Relaxed structures: Cmcm Ca3VN3(010) on P-3m1 Sm2O2S(0001)

2 cells of Ca3VN3(010) on 7 of Sm2O2S(0001), with [10-1] along [5-4-10]; the film is strained by +5.0% and +2.0% in the plane and −2.1% along its normal. The learned potential PET-MAD placed the film on the substrate, for up to three pairs of terminations. DFT then relaxed up to 6 Å on each side of the interface, with the rest of the substrate held and the rest of the film rigid, and the same atoms of each slab alone.

The interface (60 Ca, 60 N, 42 O, 21 S, 42 Sm and 20 V atoms), relaxed in r2SCAN+rVV10:
245
Lattice="-1.946 10.1115 0 -7.7838 -6.741 0 0 0 57.6" pbc="T T F"
O -7.784 -4.495 7.218
O -5.838 -1.125 7.218
O -1.946 -1.125 7.218
O -7.784 2.246 7.218
O -3.893 2.246 7.218
O -5.838 5.616 7.218
O -1.946 5.616 7.218
Sm -7.785 -2.248 7.774
Sm -3.893 -2.248 7.774
Sm -5.839 1.122 7.774
Sm -1.947 1.122 7.774
Sm -7.785 4.493 7.774
Sm -3.893 4.493 7.774
Sm -1.947 7.863 7.774
S -5.84 -3.37 9.623
S -7.786 0.001 9.623
S -3.894 0.001 9.623
S -0.002 0.001 9.623
S -5.84 3.371 9.623
S -1.948 3.371 9.623
S -3.894 6.742 9.623
Sm -7.788 -4.496 11.47
Sm -5.842 -1.125 11.47
Sm -1.95 -1.125 11.47
Sm -7.788 2.245 11.47
Sm -3.896 2.245 11.47
Sm -5.842 5.616 11.47
Sm -1.95 5.616 11.47
O -7.784 -2.247 12.005
O -3.892 -2.247 12.005
O -5.838 1.124 12.005
O -1.946 1.124 12.005
O -7.784 4.494 12.005
O -3.892 4.494 12.005
O -1.946 7.865 12.005
O -7.784 -4.494 13.741
O -5.838 -1.123 13.741
O -1.946 -1.123 13.741
O -7.784 2.247 13.741
O -3.892 2.247 13.741
O -5.838 5.618 13.741
O -1.946 5.617 13.741
Sm -7.784 -2.247 14.343
Sm -3.892 -2.247 14.343
Sm -5.838 1.124 14.343
Sm -1.946 1.124 14.343
Sm -7.784 4.494 14.343
Sm -3.892 4.494 14.343
Sm -1.946 7.865 14.343
S -5.838 -3.37 16.233
S -7.784 0 16.233
S -3.892 0 16.233
S 0 0 16.233
S -5.838 3.371 16.233
S -1.946 3.37 16.233
S -3.892 6.741 16.233
Sm -7.784 -4.494 18.122
Sm -5.838 -1.123 18.122
Sm -1.946 -1.123 18.122
Sm -7.784 2.247 18.122
Sm -3.892 2.247 18.122
Sm -5.838 5.618 18.122
Sm -1.946 5.617 18.122
O -7.784 -2.247 18.725
O -3.892 -2.247 18.725
O -5.838 1.124 18.725
O -1.946 1.124 18.725
O -7.784 4.494 18.725
O -3.892 4.494 18.725
O -1.946 7.865 18.725
O -7.784 -4.494 20.46
O -5.838 -1.123 20.46
O -1.946 -1.123 20.46
O -7.784 2.247 20.46
O -3.892 2.247 20.46
O -5.838 5.618 20.46
O -1.946 5.617 20.46
Sm -3.89 -2.259 21.049
Sm -5.846 1.113 21.048
Sm -3.888 4.506 21.045
Sm -7.78 -2.24 21.061
Sm -1.933 1.118 21.058
Sm -7.803 4.49 21.063
Sm -1.943 7.877 21.079
S -3.901 -0.071 22.885
S -1.941 3.446 22.895
S -5.834 -3.419 22.968
S -7.748 0.044 23.006
S -9.706 3.387 22.973
S -5.895 3.358 22.977
S -3.91 6.742 22.954
Sm -3.874 2.205 24.585
Sm -5.758 -1.291 24.81
Sm -2.029 5.782 24.806
Sm -7.956 -4.431 24.909
Sm -1.927 -1.003 24.864
Sm -5.868 5.443 24.912
Sm -7.646 2.231 25.106
O -2.055 1.18 25.19
O -3.748 -2.425 25.435
O -7.865 -2.079 25.371
O -3.824 4.406 25.418
O -5.537 0.881 25.459
O -7.944 4.628 25.544
O -1.917 8.025 25.467
Ca -8.057 -1.829 27.525
N -7.289 1.894 27.507
Ca -3.234 -2.666 27.567
Ca -5.093 0.48 27.649
N -0.758 2.558 27.554
Ca -6.176 -4.423 27.704
N -5.665 -1.896 27.701
N -2.064 -0.515 27.664
Ca -3.609 4.121 27.656
Ca -1.87 8.44 27.717
N -5.901 4.821 27.772
N -2.35 6.09 27.763
V -1.683 1.171 28.266
V -6.537 3.229 28.403
V -5.583 -1.959 29.482
V -2.581 6.232 29.519
N -1.679 1.243 30.094
N -6.122 -3.573 30.168
N -5.06 -0.349 30.157
N -6.535 3.045 30.195
N -3.191 4.661 30.203
N -2.077 7.881 30.184
Ca -2.47 -1.096 30.25
Ca -7.396 0.629 30.277
Ca -4.095 2.15 30.31
Ca -0.832 3.597 30.305
Ca -8.998 3.792 30.304
Ca -5.686 5.452 30.293
Ca -1.675 1.29 32.524
Ca -6.54 2.975 32.524
Ca -6.206 -3.899 32.612
Ca -4.928 -0.258 32.607
Ca -3.287 4.527 32.612
Ca -2.009 8.168 32.607
N -2.588 -1.331 32.698
N -7.453 0.354 32.698
N -4.108 2.134 32.688
N -8.973 3.819 32.688
N -0.762 3.916 32.699
N -5.627 5.601 32.699
V -8.001 -1.235 33.401
V -5.082 7.191 33.401
V -4.109 2.134 34.492
V -8.974 3.82 34.492
N -6.482 -4.702 35.196
N -7.998 -1.236 35.205
N -4.652 0.546 35.2
N -3.563 3.724 35.196
N -5.079 7.19 35.205
N -1.733 8.972 35.2
Ca -2.313 -0.527 35.286
Ca -7.178 1.158 35.286
Ca -1.038 3.111 35.284
Ca -5.903 4.796 35.284
Ca -5.567 -2.078 35.369
Ca -2.648 6.349 35.369
Ca -8 -1.238 37.573
Ca -5.081 7.188 37.573
Ca -6.388 -4.471 37.656
N -5.568 -2.079 37.737
N -2.222 -0.298 37.748
Ca -4.747 0.314 37.661
N -7.087 1.388 37.748
N -1.129 2.882 37.747
Ca -3.469 3.955 37.656
N -5.994 4.568 37.747
N -2.649 6.347 37.737
Ca -1.828 8.74 37.661
V -1.677 1.293 38.45
V -6.542 2.978 38.45
V -5.569 -2.079 39.541
V -2.65 6.347 39.541
N -6.112 -3.667 40.249
N -5.023 -0.489 40.246
N -3.192 4.759 40.249
N -2.104 7.937 40.246
Ca -2.498 -1.102 40.333
Ca -7.363 0.583 40.333
N -1.673 1.292 40.255
N -6.538 2.977 40.255
Ca -0.854 3.686 40.335
Ca -5.718 5.371 40.335
Ca -4.107 2.136 40.418
Ca -8.972 3.821 40.418
Ca -1.675 1.29 42.622
Ca -6.54 2.975 42.622
Ca -6.206 -3.899 42.71
Ca -4.928 -0.258 42.706
Ca -3.287 4.527 42.71
Ca -2.009 8.168 42.706
N -2.588 -1.331 42.797
N -7.453 0.354 42.797
N -4.108 2.134 42.786
N -8.973 3.819 42.786
N -0.762 3.916 42.797
N -5.627 5.601 42.797
V -8.001 -1.235 43.5
V -5.082 7.191 43.5
V -4.109 2.134 44.591
V -8.974 3.82 44.591
N -6.482 -4.702 45.295
N -7.998 -1.236 45.304
N -4.652 0.546 45.298
N -3.563 3.724 45.295
N -5.079 7.19 45.304
N -1.733 8.972 45.298
Ca -2.313 -0.527 45.384
Ca -7.178 1.158 45.384
Ca -1.038 3.111 45.382
Ca -5.903 4.796 45.382
Ca -5.567 -2.078 45.467
Ca -2.648 6.349 45.467
Ca -6.387 -4.451 47.746
Ca -8 -1.242 47.654
Ca -4.747 0.293 47.748
Ca -3.468 3.975 47.746
Ca -5.081 7.184 47.654
Ca -1.828 8.72 47.748
N -5.569 -2.08 47.797
N -2.232 -0.314 47.823
N -7.097 1.371 47.823
N -1.118 2.905 47.826
N -5.983 4.59 47.826
N -2.65 6.346 47.797
V -1.674 1.293 48.47
V -6.539 2.979 48.47
V -5.567 -2.082 49.596
V -2.648 6.345 49.596
N -6.137 -3.71 50.199
N -5.017 -0.451 50.194
N -1.681 1.293 50.248
N -6.546 2.978 50.248
N -3.219 4.716 50.199
N -2.098 7.976 50.194
Ca -2.458 -0.976 50.258
Ca -7.323 0.709 50.258
Ca -0.89 3.556 50.262
Ca -5.755 5.242 50.262
Ca -4.106 2.143 50.569
Ca -8.971 3.829 50.569

The strained slab of Cmcm Ca3VN3(010) alone (60 Ca, 60 N and 20 V atoms), relaxed in r2SCAN+rVV10:
140
Lattice="-1.946 10.1115 0 -7.7838 -6.741 0 0 0 38.4" pbc="T T F"
Ca -8.008 -1.243 7.628
Ca -5.089 7.184 7.628
Ca -6.364 -4.365 7.925
N -5.579 -2.086 7.91
Ca -4.787 0.191 7.925
Ca -3.445 4.062 7.925
N -2.66 6.341 7.91
Ca -1.868 8.617 7.925
N -2.252 -0.352 7.98
N -7.117 1.333 7.98
N -1.121 2.92 7.98
N -5.986 4.606 7.98
V -1.683 1.283 8.585
V -6.548 2.968 8.585
V -5.575 -2.087 9.692
V -2.656 6.339 9.692
N -5.017 -0.475 10.349
N -2.098 7.952 10.349
N -6.135 -3.698 10.35
Ca -2.505 -1.093 10.443
Ca -7.37 0.592 10.443
N -1.683 1.284 10.384
N -6.548 2.969 10.384
Ca -0.862 3.661 10.444
N -3.215 4.728 10.35
Ca -5.727 5.346 10.444
Ca -4.115 2.127 10.537
Ca -8.98 3.812 10.537
Ca -1.683 1.282 12.728
Ca -6.548 2.968 12.728
Ca -6.214 -3.907 12.815
Ca -4.936 -0.265 12.811
Ca -3.295 4.519 12.815
Ca -2.017 8.161 12.811
N -2.596 -1.338 12.902
N -7.461 0.347 12.902
N -4.116 2.127 12.891
N -8.981 3.812 12.891
N -0.77 3.908 12.902
N -5.635 5.593 12.902
V -8.009 -1.243 13.605
V -5.09 7.183 13.605
V -4.117 2.127 14.696
V -8.982 3.812 14.696
N -6.49 -4.71 15.4
N -8.006 -1.244 15.409
N -4.66 0.538 15.403
N -3.571 3.716 15.4
N -5.087 7.182 15.409
N -1.741 8.964 15.403
Ca -2.321 -0.535 15.489
Ca -7.186 1.15 15.489
Ca -1.046 3.104 15.488
Ca -5.911 4.789 15.488
Ca -5.575 -2.085 15.572
Ca -2.656 6.341 15.572
Ca -8.008 -1.246 17.777
Ca -5.089 7.181 17.777
Ca -6.396 -4.479 17.86
N -5.576 -2.087 17.94
Ca -4.755 0.306 17.864
Ca -3.477 3.948 17.86
N -2.657 6.34 17.94
Ca -1.836 8.732 17.864
N -2.229 -0.305 17.951
N -7.094 1.38 17.951
N -1.137 2.875 17.951
N -6.002 4.56 17.951
V -1.685 1.285 18.654
V -6.55 2.97 18.654
V -5.577 -2.086 19.745
V -2.658 6.34 19.745
N -5.03 -0.497 20.449
N -2.111 7.929 20.449
N -6.119 -3.675 20.452
Ca -2.506 -1.11 20.537
Ca -7.37 0.576 20.537
N -1.681 1.284 20.458
N -6.546 2.969 20.458
Ca -0.861 3.678 20.538
N -3.2 4.751 20.452
Ca -5.726 5.363 20.538
Ca -4.115 2.128 20.621
Ca -8.98 3.813 20.621
Ca -1.683 1.282 22.826
Ca -6.548 2.968 22.826
Ca -6.214 -3.907 22.914
Ca -4.936 -0.265 22.909
Ca -3.295 4.519 22.914
Ca -2.017 8.161 22.909
N -2.596 -1.338 23
N -7.461 0.347 23
N -4.116 2.127 22.99
N -8.981 3.812 22.99
N -0.77 3.908 23
N -5.635 5.593 23
V -8.009 -1.243 23.703
V -5.09 7.183 23.703
V -4.117 2.127 24.794
V -8.982 3.812 24.794
N -6.49 -4.71 25.498
N -8.006 -1.244 25.507
N -4.66 0.538 25.502
N -3.571 3.716 25.498
N -5.087 7.182 25.507
N -1.741 8.964 25.502
Ca -2.321 -0.535 25.587
Ca -7.186 1.15 25.587
Ca -1.046 3.104 25.586
Ca -5.911 4.789 25.586
Ca -5.575 -2.085 25.671
Ca -2.656 6.341 25.671
Ca -6.395 -4.459 27.949
Ca -8.007 -1.25 27.858
Ca -3.476 3.967 27.949
Ca -5.088 7.176 27.858
N -5.577 -2.087 28
N -2.24 -0.322 28.026
Ca -4.755 0.286 27.952
N -7.105 1.363 28.026
N -1.125 2.897 28.029
N -5.99 4.583 28.029
N -2.658 6.339 28
Ca -1.836 8.712 27.952
V -1.682 1.286 28.674
V -6.547 2.971 28.674
V -5.575 -2.089 29.8
V -2.656 6.337 29.8
N -6.145 -3.718 30.402
N -5.025 -0.458 30.398
N -3.226 4.709 30.402
N -2.106 7.968 30.398
Ca -2.466 -0.983 30.461
Ca -7.331 0.702 30.461
N -1.689 1.286 30.451
N -6.554 2.971 30.451
Ca -0.898 3.549 30.465
Ca -5.763 5.234 30.465
Ca -4.114 2.136 30.772
Ca -8.979 3.821 30.772
